Relaxed surfaces of Li2NiTeO6 (Pnn2)

Miller indices refer to the conventional cell with roughly a = 4.8 Å, b = 5.0 Å, c = 8.2 Å. A slab's termination, or an adsorbate's site, needn't be the most stable one. Unless it was free, the lattice is the bulk crystal's, which may come from another functional.

A (100) slab (12 Li, 6 Ni, 36 O and 6 Te atoms), relaxed in r2SCAN+rVV10:
60
Lattice="4.9585 0 0 0 8.0778 0 0 0 28.5933" pbc="T T F"
O 3.039 7.822 7.298
O 3.407 4.968 7.489
O 0.685 6.32 7.51
Li 4.75 0.034 8.023
Te 2.428 6.462 8.327
Li 2.642 3.311 8.382
Ni 4.901 5.025 8.548
O 1.573 4.89 9.259
O 4.225 3.551 9.465
O 3.985 6.197 9.506
O 4.093 0.894 9.744
O 1.668 2.15 9.691
O 1.673 7.571 9.723
Ni 2.507 0.827 10.729
Te 0.037 2.324 10.728
Li 2.491 4.102 10.742
Li 0.021 7.293 10.723
O 0.944 0.932 11.722
O 3.338 2.202 11.684
O 0.823 3.615 11.915
O 3.306 7.666 11.916
O 3.414 4.954 12.144
O 0.859 6.235 12.125
Li 0.035 0.012 13.12
Li 2.518 3.188 13.096
Ni 0.034 4.885 13.101
Te 2.512 6.386 13.11
O 1.609 4.946 14.065
O 4.165 6.224 14.09
O 4.207 3.59 14.247
O 1.727 7.629 14.346
O 4.088 0.907 14.528
O 1.686 2.185 14.504
Ni 2.513 0.846 15.493
Te 0.032 2.347 15.483
Li 2.514 4.051 15.474
Li 0.038 7.227 15.497
O 0.934 0.916 16.449
O 3.338 2.196 16.468
O 0.827 3.627 16.677
O 3.302 7.654 16.678
O 3.423 4.971 16.872
O 0.859 6.24 16.909
Li 0.012 0.063 17.852
Li 2.501 3.255 17.871
Ni 0.027 4.866 17.864
Te 2.516 6.363 17.866
O 1.614 4.933 18.849
O 4.153 3.532 18.87
O 4.147 6.189 18.902
O 1.506 2.158 19.088
O 1.745 7.589 19.129
O 4.052 0.851 19.334
Ni 2.422 0.986 20.046
Li 0.163 7.35 20.211
Te 4.907 2.423 20.266
Li 2.27 4.072 20.571
O 0.928 0.929 21.105
O 3.164 2.281 21.083
O 0.56 3.783 21.296

A (111) slab (16 Li, 8 Ni, 48 O and 8 Te atoms), relaxed in r2SCAN+rVV10 with the first 30 atoms held:
80
Lattice="6.8715 0 0 3.2935 8.777 0 0 0 26.5662" pbc="T T F"
O 1.563 3.115 11.022
Te 8.803 7.591 11.201
O 5.877 3.013 11.263
O 3.798 7.283 11.541
Li 5.367 8.384 11.538
Li 7.156 4.775 11.869
O 8.784 5.76 11.856
O 3.391 1.244 12.154
Ni 3.72 5.54 12.194
O 0.756 1.187 12.289
O 5.528 5.449 12.587
Te 2.074 2.532 12.781
O 3.486 3.818 12.963
O 8.526 8.189 13.004
Li 5.509 3.324 13.117
Li 3.72 8.492 13.449
O 5.786 7.962 13.54
O 7.532 3.556 13.581
Ni 3.863 0.48 13.774
O 3.642 6.279 13.903
O 5.141 1.773 14.181
O 2.584 1.67 14.422
Te 5.509 6.249 14.36
O 7.376 5.94 14.7
Li 8.945 7.041 14.697
Li 3.863 3.432 15.028
O 5.49 4.417 15.015
O 3.391 8.679 15.313
Ni 7.298 4.197 15.354
O 7.628 8.621 15.449
O 7.99 4.207 6.622
O 2.377 4.394 6.852
Li 7.29 2.388 7.132
O 2.247 1.813 7.235
O 0.264 0.166 7.335
Ni 3.336 3.208 7.711
O 4.654 4.48 7.915
Te 1.903 0.196 8.148
O 7.069 8.504 8.162
Li 5.621 0.112 8.423
Li 3.633 6.079 8.617
O 5.171 7.098 8.557
O 6.733 2.619 8.967
Ni 6.922 6.869 9.029
O 4.084 2.439 9.133
O 8.797 6.794 9.351
Te 5.357 3.859 9.595
O 6.765 5.159 9.752
O 1.698 0.758 9.919
Li 1.905 4.754 10.077
O 5.839 0.505 10.332
Li 3.854 1.071 10.372
O 3.934 4.881 10.415
Ni 7.159 1.837 10.621
O 6.96 7.721 10.759
O 2.234 4.108 15.737
Te 5.672 1.158 15.947
O 7.034 2.488 16.133
O 5.23 6.852 16.159
Li 2.126 1.986 16.32
O 9.361 6.639 16.632
Li 7.225 7.149 16.643
O 4.206 2.181 16.686
Ni 3.844 7.91 16.931
O 7.236 4.889 17.087
O 1.83 0.415 17.326
Te 2.304 4.928 17.539
O 6.114 0.275 17.604
O 4.178 4.537 17.731
Li 5.614 5.76 17.952
Li 7.169 2.928 18.062
O 2.19 3.077 18.16
Ni 4.036 2.808 18.366
O 4.171 7.296 18.608
O 6.899 7.335 18.556
Li 8.823 7.529 18.95
O 5.603 2.775 18.992
Te 5.699 8.632 19.06
O 3.763 1.217 19.247
O 8.87 5.64 19.186

A (100) slab (20 Li, 10 Ni, 60 O and 10 Te atoms), relaxed in r2SCAN+rVV10 with the first 40 atoms held:
100
Lattice="4.9585 0 0 0 8.0778 0 0 0 38.1078" pbc="T T F"
O 1.692 7.653 14.327
O 4.059 0.929 14.521
O 1.647 2.208 14.506
Ni 2.479 0.859 15.486
Te 0 2.359 15.486
Li 2.479 4.067 15.486
Li 0 7.259 15.486
O 0.9 0.929 16.451
O 3.311 2.208 16.466
O 3.266 7.653 16.644
O 0.787 3.614 16.706
O 3.379 4.968 16.9
O 0.832 6.247 16.885
Li 0 0.028 17.865
Li 2.479 3.22 17.865
Ni 0 4.898 17.865
Te 2.479 6.398 17.865
O 1.58 4.968 18.83
O 4.126 6.247 18.844
O 4.171 3.614 19.023
O 1.692 7.653 19.085
O 4.059 0.929 19.278
O 1.647 2.208 19.264
Ni 2.479 0.859 20.243
Te 0 2.359 20.243
Li 2.479 4.067 20.243
Li 0 7.259 20.243
O 0.9 0.929 21.208
O 3.311 2.208 21.223
O 3.266 7.653 21.402
O 0.787 3.614 21.463
O 0.832 6.247 21.642
O 3.379 4.968 21.657
Li 0 0.028 22.622
Li 2.479 3.22 22.622
Ni 0 4.898 22.622
Te 2.479 6.398 22.622
O 1.58 4.968 23.587
O 4.126 6.247 23.602
O 4.171 3.614 23.78
O 3.006 7.831 7.295
O 3.374 4.978 7.487
O 0.653 6.329 7.508
Li 4.719 0.043 8.018
Te 2.396 6.472 8.326
Li 2.613 3.317 8.382
Ni 4.869 5.036 8.547
O 1.54 4.902 9.26
O 4.192 3.565 9.466
O 3.953 6.209 9.504
O 4.06 0.909 9.741
O 1.635 2.164 9.69
O 1.643 7.583 9.721
Ni 2.474 0.841 10.726
Te 0.004 2.338 10.728
Li 2.46 4.109 10.743
Li 4.949 7.307 10.721
O 0.911 0.944 11.718
O 3.304 2.215 11.683
O 0.79 3.627 11.918
O 3.274 7.678 11.91
O 3.383 4.965 12.145
O 0.827 6.245 12.122
Li 0.002 0.028 13.114
Li 2.487 3.202 13.1
Ni 0.002 4.899 13.103
Te 2.48 6.399 13.106
O 1.578 4.963 14.068
O 4.132 6.241 14.088
O 4.175 3.611 14.257
O 1.695 7.65 23.851
O 4.057 0.924 24.04
O 1.653 2.202 24.02
Ni 2.481 0.86 25.005
Te 0.001 2.36 25.002
Li 2.481 4.067 24.994
Li 0.008 7.241 25.008
O 0.904 0.927 25.963
O 3.306 2.206 25.986
O 0.795 3.639 26.198
O 3.269 7.666 26.19
O 3.39 4.983 26.389
O 0.825 6.254 26.425
Li 4.94 0.07 27.365
Li 2.469 3.268 27.387
Ni 4.953 4.88 27.381
Te 2.483 6.377 27.38
O 4.122 3.544 28.387
O 1.581 4.948 28.367
O 4.114 6.203 28.418
O 1.474 2.17 28.604
O 1.712 7.604 28.642
O 4.02 0.863 28.848
Ni 2.39 0.997 29.561
Li 0.134 7.356 29.726
Te 4.875 2.433 29.782
Li 2.24 4.082 30.09
O 0.895 0.939 30.621
O 3.132 2.29 30.6
O 0.527 3.792 30.813
